Relaxed structures from a DFT study of CHC adsorbed on Ru(0001) precovered with 3.9 N per nm²

They can include metastable forms and reference structures, such as a clean host or a free molecule. Learned potentials proposed many of the starting structures, and made any amorphous part.

A slab (C2HN4Ru64), relaxed in rev-vdW-DF2 with the first 32 atoms held:
71
Lattice="10.8425 0 0 -5.4212 9.3898 0 0 0 22.5" pbc="T T F"
Ru 0 1.565 6
Ru 2.711 1.565 6
Ru 5.421 1.565 6
Ru 8.132 1.565 6
Ru -1.355 3.912 6
Ru 1.355 3.912 6
Ru 4.066 3.912 6
Ru 6.777 3.912 6
Ru -2.711 6.26 6
Ru 0 6.26 6
Ru 2.711 6.26 6
Ru 5.421 6.26 6
Ru -4.066 8.607 6
Ru -1.355 8.607 6
Ru 1.355 8.607 6
Ru 4.066 8.607 6
Ru 1.355 0.783 8.138
Ru 4.066 0.783 8.138
Ru 6.777 0.783 8.138
Ru 9.487 0.783 8.138
Ru 0 3.13 8.138
Ru 2.711 3.13 8.138
Ru 5.421 3.13 8.138
Ru 8.132 3.13 8.138
Ru -1.355 5.477 8.138
Ru 1.355 5.477 8.138
Ru 4.066 5.477 8.138
Ru 6.777 5.477 8.138
Ru -2.711 7.825 8.138
Ru 0 7.825 8.138
Ru 2.711 7.825 8.138
Ru 5.421 7.825 8.138
Ru -1.343 3.914 10.238
Ru -4.06 8.603 10.242
Ru 1.368 8.607 10.25
Ru 0.012 1.571 10.298
Ru 2.693 1.563 10.287
Ru 5.44 1.56 10.276
Ru 8.127 1.577 10.283
Ru 1.343 3.912 10.276
Ru 4.071 3.929 10.258
Ru 6.8 3.914 10.268
Ru -2.696 6.266 10.305
Ru -0.012 6.271 10.299
Ru 2.732 6.269 10.271
Ru 5.394 6.264 10.308
Ru -1.365 8.607 10.286
Ru 4.066 8.583 10.303
Ru 9.479 0.769 12.315
Ru 6.76 5.465 12.319
Ru 1.326 0.829 12.4
Ru 6.795 0.842 12.387
Ru 4.065 0.861 12.351
Ru 0.066 3.099 12.407
Ru 2.654 3.052 12.374
Ru 5.516 3.071 12.354
Ru 8.087 3.103 12.386
Ru -1.354 5.542 12.411
Ru 1.321 5.454 12.385
Ru -2.657 7.797 12.396
Ru -0.085 7.828 12.392
Ru 5.38 7.798 12.401
Ru 4.106 5.441 12.525
Ru 2.745 7.838 12.478
N -1.347 3.897 13.433
N -4.071 8.598 13.438
N 2.615 6.209 13.518
N 1.261 8.686 13.465
C 4.156 3.825 13.679
C 4.082 2.484 13.976
H 4.096 1.993 14.954

A slab (C2HN4Ru64), relaxed in rev-vdW-DF2 with the first 32 atoms held:
71
Lattice="10.8425 0 0 -5.4212 9.3898 0 0 0 22.5" pbc="T T F"
Ru 0 1.565 6
Ru 2.711 1.565 6
Ru 5.421 1.565 6
Ru 8.132 1.565 6
Ru -1.355 3.912 6
Ru 1.355 3.912 6
Ru 4.066 3.912 6
Ru 6.777 3.912 6
Ru -2.711 6.26 6
Ru 0 6.26 6
Ru 2.711 6.26 6
Ru 5.421 6.26 6
Ru -4.066 8.607 6
Ru -1.355 8.607 6
Ru 1.355 8.607 6
Ru 4.066 8.607 6
Ru 1.355 0.783 8.138
Ru 4.066 0.783 8.138
Ru 6.777 0.783 8.138
Ru 9.487 0.783 8.138
Ru 0 3.13 8.138
Ru 2.711 3.13 8.138
Ru 5.421 3.13 8.138
Ru 8.132 3.13 8.138
Ru -1.355 5.477 8.138
Ru 1.355 5.477 8.138
Ru 4.066 5.477 8.138
Ru 6.777 5.477 8.138
Ru -2.711 7.825 8.138
Ru 0 7.825 8.138
Ru 2.711 7.825 8.138
Ru 5.421 7.825 8.138
Ru 6.779 3.912 10.241
Ru -1.358 8.599 10.24
Ru 1.336 8.609 10.241
Ru -0.008 1.564 10.253
Ru 2.708 1.565 10.314
Ru 5.417 1.567 10.304
Ru 8.145 1.56 10.285
Ru -1.336 3.893 10.305
Ru 1.36 3.914 10.256
Ru 4.074 3.894 10.29
Ru -2.717 6.264 10.298
Ru 0.018 6.267 10.296
Ru 2.686 6.267 10.264
Ru 5.436 6.253 10.267
Ru -4.044 8.604 10.269
Ru 4.063 8.614 10.276
Ru 6.833 0.743 12.317
Ru -1.338 5.463 12.319
Ru 1.37 0.724 12.393
Ru 4.065 0.836 12.409
Ru 9.419 0.766 12.403
Ru 2.798 3.114 12.409
Ru 5.38 3.091 12.396
Ru 8.174 3.097 12.387
Ru 1.355 5.535 12.401
Ru 4.109 5.502 12.35
Ru 6.799 5.527 12.414
Ru 5.474 7.736 12.385
Ru -2.749 7.797 12.404
Ru 0.081 7.789 12.397
Ru 2.684 7.84 12.403
Ru -0.02 3.14 12.464
N 6.811 3.879 13.437
N -1.332 8.593 13.429
N -0.016 1.459 13.467
N 1.443 3.982 13.469
C 3.866 7.173 13.787
C 4.94 6.452 14.126
H 5.442 6.11 15.027

A slab (C2HN4Ru64), relaxed in rev-vdW-DF2 with the first 32 atoms held:
71
Lattice="10.8425 0 0 -5.4212 9.3898 0 0 0 22.5" pbc="T T F"
Ru 0 1.565 6
Ru 2.711 1.565 6
Ru 5.421 1.565 6
Ru 8.132 1.565 6
Ru -1.355 3.912 6
Ru 1.355 3.912 6
Ru 4.066 3.912 6
Ru 6.777 3.912 6
Ru -2.711 6.26 6
Ru 0 6.26 6
Ru 2.711 6.26 6
Ru 5.421 6.26 6
Ru -4.066 8.607 6
Ru -1.355 8.607 6
Ru 1.355 8.607 6
Ru 4.066 8.607 6
Ru 1.355 0.783 8.138
Ru 4.066 0.783 8.138
Ru 6.777 0.783 8.138
Ru 9.487 0.783 8.138
Ru 0 3.13 8.138
Ru 2.711 3.13 8.138
Ru 5.421 3.13 8.138
Ru 8.132 3.13 8.138
Ru -1.355 5.477 8.138
Ru 1.355 5.477 8.138
Ru 4.066 5.477 8.138
Ru 6.777 5.477 8.138
Ru -2.711 7.825 8.138
Ru 0 7.825 8.138
Ru 2.711 7.825 8.138
Ru 5.421 7.825 8.138
Ru -1.349 3.918 10.243
Ru -4.052 8.609 10.242
Ru 0.021 1.565 10.284
Ru 2.699 1.567 10.292
Ru 5.445 1.573 10.28
Ru 8.106 1.563 10.29
Ru 1.361 3.916 10.262
Ru 4.08 3.904 10.251
Ru 6.756 3.912 10.277
Ru -2.702 6.271 10.289
Ru -0.01 6.256 10.281
Ru 2.723 6.264 10.295
Ru 5.417 6.273 10.295
Ru -1.355 8.593 10.301
Ru 1.369 8.61 10.255
Ru 4.075 8.606 10.299
Ru 9.473 0.846 12.348
Ru 1.336 5.461 12.309
Ru 6.787 5.45 12.317
Ru 1.371 0.825 12.413
Ru 4.027 0.76 12.39
Ru 0.052 3.067 12.381
Ru 2.622 3.119 12.39
Ru 8.112 3.103 12.363
Ru -1.365 5.503 12.416
Ru 4.063 5.552 12.388
Ru -0.057 7.745 12.399
Ru -2.639 7.776 12.42
Ru 2.785 7.779 12.39
Ru 5.376 7.797 12.395
Ru 6.8 0.767 12.471
Ru 5.448 3.163 12.467
N -4.045 8.593 13.441
N 5.342 1.512 13.501
N 3.954 3.983 13.459
N 1.372 8.451 13.463
C -1.345 4.007 13.692
C -1.357 2.674 14.013
H 9.474 2.16 14.976

A slab (C2HN4Ru64), relaxed in rev-vdW-DF2 with the first 32 atoms held:
71
Lattice="10.8425 0 0 -5.4212 9.3898 0 0 0 22.5" pbc="T T F"
Ru 0 1.565 6
Ru 2.711 1.565 6
Ru 5.421 1.565 6
Ru 8.132 1.565 6
Ru -1.355 3.912 6
Ru 1.355 3.912 6
Ru 4.066 3.912 6
Ru 6.777 3.912 6
Ru -2.711 6.26 6
Ru 0 6.26 6
Ru 2.711 6.26 6
Ru 5.421 6.26 6
Ru -4.066 8.607 6
Ru -1.355 8.607 6
Ru 1.355 8.607 6
Ru 4.066 8.607 6
Ru 1.355 0.783 8.138
Ru 4.066 0.783 8.138
Ru 6.777 0.783 8.138
Ru 9.487 0.783 8.138
Ru 0 3.13 8.138
Ru 2.711 3.13 8.138
Ru 5.421 3.13 8.138
Ru 8.132 3.13 8.138
Ru -1.355 5.477 8.138
Ru 1.355 5.477 8.138
Ru 4.066 5.477 8.138
Ru 6.777 5.477 8.138
Ru -2.711 7.825 8.138
Ru 0 7.825 8.138
Ru 2.711 7.825 8.138
Ru 5.421 7.825 8.138
Ru 0.01 1.568 10.232
Ru 4.073 3.933 10.242
Ru 2.717 6.258 10.239
Ru -1.371 8.606 10.247
Ru 2.713 1.544 10.298
Ru 5.42 1.556 10.289
Ru 8.148 1.556 10.269
Ru -1.339 3.899 10.293
Ru 1.338 3.935 10.294
Ru 6.778 3.937 10.273
Ru 5.403 6.24 10.303
Ru -2.719 6.268 10.256
Ru -0.002 6.266 10.302
Ru -4.046 8.601 10.311
Ru 1.365 8.604 10.275
Ru 4.064 8.612 10.291
Ru 6.867 0.782 12.328
Ru 2.69 3.091 12.347
Ru 8.094 3.096 12.306
Ru 5.421 7.808 12.327
Ru 9.417 0.75 12.39
Ru 1.363 0.752 12.396
Ru 5.517 3.066 12.364
Ru 0.009 3.185 12.4
Ru -1.31 5.407 12.392
Ru 1.278 5.482 12.414
Ru 6.73 5.453 12.391
Ru 0.04 7.855 12.389
Ru 2.704 7.884 12.397
Ru 4.056 0.891 12.464
Ru 4.095 5.455 12.531
Ru -2.746 7.848 12.471
N -0.021 1.549 13.436
N -2.719 6.132 13.466
N 2.618 6.346 13.492
N -1.27 8.652 13.481
C 4.123 3.823 13.644
C 4.11 2.489 14.01
H 4.111 2.074 15.023

A slab (C2HN4Ru64), relaxed in rev-vdW-DF2 with the first 32 atoms held:
71
Lattice="10.8425 0 0 -5.4212 9.3898 0 0 0 22.5" pbc="T T F"
Ru 0 1.565 6
Ru 2.711 1.565 6
Ru 5.421 1.565 6
Ru 8.132 1.565 6
Ru -1.355 3.912 6
Ru 1.355 3.912 6
Ru 4.066 3.912 6
Ru 6.777 3.912 6
Ru -2.711 6.26 6
Ru 0 6.26 6
Ru 2.711 6.26 6
Ru 5.421 6.26 6
Ru -4.066 8.607 6
Ru -1.355 8.607 6
Ru 1.355 8.607 6
Ru 4.066 8.607 6
Ru 1.355 0.783 8.138
Ru 4.066 0.783 8.138
Ru 6.777 0.783 8.138
Ru 9.487 0.783 8.138
Ru 0 3.13 8.138
Ru 2.711 3.13 8.138
Ru 5.421 3.13 8.138
Ru 8.132 3.13 8.138
Ru -1.355 5.477 8.138
Ru 1.355 5.477 8.138
Ru 4.066 5.477 8.138
Ru 6.777 5.477 8.138
Ru -2.711 7.825 8.138
Ru 0 7.825 8.138
Ru 2.711 7.825 8.138
Ru 5.421 7.825 8.138
Ru 8.147 1.559 10.241
Ru 1.351 3.909 10.224
Ru -2.713 6.26 10.238
Ru 4.071 8.614 10.245
Ru -0.014 1.559 10.3
Ru 2.714 1.58 10.293
Ru 5.411 1.565 10.26
Ru -1.346 3.909 10.289
Ru 4.054 3.914 10.264
Ru 6.794 3.919 10.278
Ru 2.705 6.247 10.293
Ru -0.005 6.261 10.289
Ru 5.439 6.268 10.278
Ru -4.057 8.6 10.284
Ru -1.349 8.607 10.289
Ru 1.37 8.609 10.287
Ru 1.381 0.744 12.332
Ru 0.07 7.843 12.346
Ru 4.058 0.766 12.362
Ru 6.683 0.752 12.384
Ru -0.032 3.11 12.391
Ru 5.416 3.113 12.351
Ru 8.129 3.144 12.381
Ru -1.336 5.463 12.388
Ru 1.321 5.538 12.402
Ru 4.1 5.482 12.385
Ru 6.74 5.46 12.388
Ru 2.656 7.753 12.394
Ru 5.451 7.801 12.381
Ru -2.719 7.913 12.399
Ru 9.503 0.788 12.468
Ru 2.734 3.064 12.473
N -2.708 6.281 13.422
N 8.02 1.598 13.46
N 1.261 3.941 13.463
N 4.073 8.479 13.467
C 4.196 4.104 13.755
C 4.153 2.793 14.102
H 4.182 2.24 15.038

A slab (N4Ru64), relaxed in rev-vdW-DF2 with the first 32 atoms held:
68
Lattice="10.8425 0 0 -5.4212 9.3898 0 0 0 22.5" pbc="T T F"
Ru 0 1.565 6
Ru 2.711 1.565 6
Ru 5.421 1.565 6
Ru 8.132 1.565 6
Ru -1.355 3.912 6
Ru 1.355 3.912 6
Ru 4.066 3.912 6
Ru 6.777 3.912 6
Ru -2.711 6.26 6
Ru 0 6.26 6
Ru 2.711 6.26 6
Ru 5.421 6.26 6
Ru -4.066 8.607 6
Ru -1.355 8.607 6
Ru 1.355 8.607 6
Ru 4.066 8.607 6
Ru 1.355 0.783 8.138
Ru 4.066 0.783 8.138
Ru 6.777 0.783 8.138
Ru 9.487 0.783 8.138
Ru 0 3.13 8.138
Ru 2.711 3.13 8.138
Ru 5.421 3.13 8.138
Ru 8.132 3.13 8.138
Ru -1.355 5.477 8.138
Ru 1.355 5.477 8.138
Ru 4.066 5.477 8.138
Ru 6.777 5.477 8.138
Ru -2.711 7.825 8.138
Ru 0 7.825 8.138
Ru 2.711 7.825 8.138
Ru 5.421 7.825 8.138
Ru 0.006 1.563 10.233
Ru -2.713 6.264 10.249
Ru 2.708 6.258 10.232
Ru -1.369 8.612 10.247
Ru 2.716 1.55 10.291
Ru 5.421 1.56 10.281
Ru 8.146 1.557 10.283
Ru -1.345 3.903 10.294
Ru 1.344 3.925 10.3
Ru 4.073 3.918 10.271
Ru 6.768 3.925 10.277
Ru 5.423 6.247 10.301
Ru 0.005 6.258 10.311
Ru -4.039 8.601 10.316
Ru 1.368 8.602 10.281
Ru 4.054 8.612 10.302
Ru 6.841 0.802 12.335
Ru 2.763 3.105 12.322
Ru 5.416 3.138 12.34
Ru 8.079 3.1 12.315
Ru 5.435 7.824 12.328
Ru 9.418 0.748 12.398
Ru 1.384 0.767 12.393
Ru 4.062 0.884 12.403
Ru 0 3.188 12.395
Ru -1.309 5.411 12.4
Ru 4.125 5.428 12.401
Ru 6.704 5.424 12.399
Ru 1.302 5.458 12.418
Ru 0.048 7.846 12.393
Ru 2.699 7.894 12.405
Ru -2.736 7.841 12.471
N -0.012 1.561 13.427
N 2.73 6.263 13.431
N -2.735 6.136 13.458
N -1.269 8.692 13.46
